Relaxed structures from a DFT study of MoCl5 (P-1)

They can include metastable forms and reference structures, such as a clean host or a free molecule. Learned potentials proposed many of the starting structures, and made any amorphous part.

A crystal (MoCl5), relaxed in rev-vdW-DF2:
{"group": "P-1", "cell": {"a": 6.041, "b": 6.591, "c": 9.012, "alpha": 108.51, "beta": 90.35, "gamma": 116.47}, "sites": [["Cl", "2i", 0.0701, 0.3094, 0.0623], ["Cl", "2i", 0.1176, 0.1127, 0.3484], ["Cl", "2i", 0.24, 0.6803, 0.4551], ["Cl", "2i", 0.3117, 0.5095, 0.7479], ["Cl", "2i", 0.4534, 0.085, 0.8368], ["Mo", "2i", 0.1095, 0.7224, 0.722]]}

A crystal (MoCl5, net moment 2 μB), relaxed in rev-vdW-DF2:
{"group": "P-1", "cell": {"a": 6.067, "b": 6.585, "c": 9.004, "alpha": 108.57, "beta": 90.34, "gamma": 116.48}, "sites": [["Cl", "2i", 0.0704, 0.3119, 0.0632], ["Cl", "2i", 0.1229, 0.1207, 0.3518], ["Cl", "2i", 0.2474, 0.6897, 0.4545], ["Cl", "2i", 0.3068, 0.5037, 0.7427], ["Cl", "2i", 0.4459, 0.0819, 0.8401], ["Mo", "2i", 0.1058, 0.7174, 0.7187]]}

A crystal (MoCl5), relaxed in rev-vdW-DF2:
{"group": "Pnma", "cell": {"a": 11.383, "b": 17.574, "c": 6.023}, "sites": [["Cl", "4c", 0.0132, 0.75, 0.7611], ["Cl", "4c", 0.2359, 0.75, 0.0688], ["Cl", "8d", 0.0015, 0.5567, 0.7446], ["Cl", "8d", 0.0051, 0.6504, 0.2201], ["Cl", "8d", 0.2419, 0.6501, 0.6094], ["Cl", "8d", 0.2456, 0.5558, 0.0844], ["Mo", "8d", 0.1242, 0.6387, 0.9152]]}

A crystal (MoCl5, net moment 8 μB), relaxed in rev-vdW-DF2:
{"group": "Pnma", "cell": {"a": 11.387, "b": 17.608, "c": 6.04}, "sites": [["Cl", "4c", 0.0087, 0.75, 0.2532], ["Cl", "4c", 0.24, 0.75, 0.5701], ["Cl", "8d", 0.0024, 0.5562, 0.2465], ["Cl", "8d", 0.0054, 0.6537, 0.7154], ["Cl", "8d", 0.2405, 0.6529, 0.1075], ["Cl", "8d", 0.2446, 0.5565, 0.5797], ["Mo", "8d", 0.1238, 0.6407, 0.4122]]}

A crystal (MoCl5), relaxed in rev-vdW-DF2:
{"group": "P2_1/c", "cell": {"a": 9.31, "b": 11.425, "c": 12.0, "beta": 109.11}, "sites": [["Cl", "4e", 0.0147, 0.7432, 0.5782], ["Cl", "4e", 0.0159, 0.5019, 0.7468], ["Cl", "4e", 0.2059, 0.7424, 0.8639], ["Cl", "4e", 0.2076, 0.2465, 0.7233], ["Cl", "4e", 0.2081, 0.0006, 0.5553], ["Cl", "4e", 0.2111, 0.5061, 0.5597], ["Cl", "4e", 0.3948, 0.2414, 0.5328], ["Cl", "4e", 0.3957, 0.0072, 0.8404], ["Cl", "4e", 0.4048, 0.5132, 0.8403], ["Cl", "4e", 0.4054, 0.7352, 0.6859], ["Mo", "4e", 0.1824, 0.6234, 0.7052], ["Mo", "4e", 0.372, 0.1245, 0.6807]]}

A crystal (MoCl5, net moment 8 μB), relaxed in rev-vdW-DF2:
{"group": "P2_1/c", "cell": {"a": 9.315, "b": 11.44, "c": 12.033, "beta": 109.09}, "sites": [["Cl", "4e", 0.0143, 0.7421, 0.5794], ["Cl", "4e", 0.0164, 0.5013, 0.7456], ["Cl", "4e", 0.2078, 0.003, 0.5572], ["Cl", "4e", 0.2086, 0.2452, 0.7232], ["Cl", "4e", 0.209, 0.7408, 0.8644], ["Cl", "4e", 0.214, 0.5066, 0.5604], ["Cl", "4e", 0.4006, 0.2411, 0.5355], ["Cl", "4e", 0.4007, 0.008, 0.8417], ["Cl", "4e", 0.4042, 0.7385, 0.6834], ["Cl", "4e", 0.4049, 0.5098, 0.8417], ["Mo", "4e", 0.1847, 0.6229, 0.7057], ["Mo", "4e", 0.376, 0.1245, 0.6822]]}
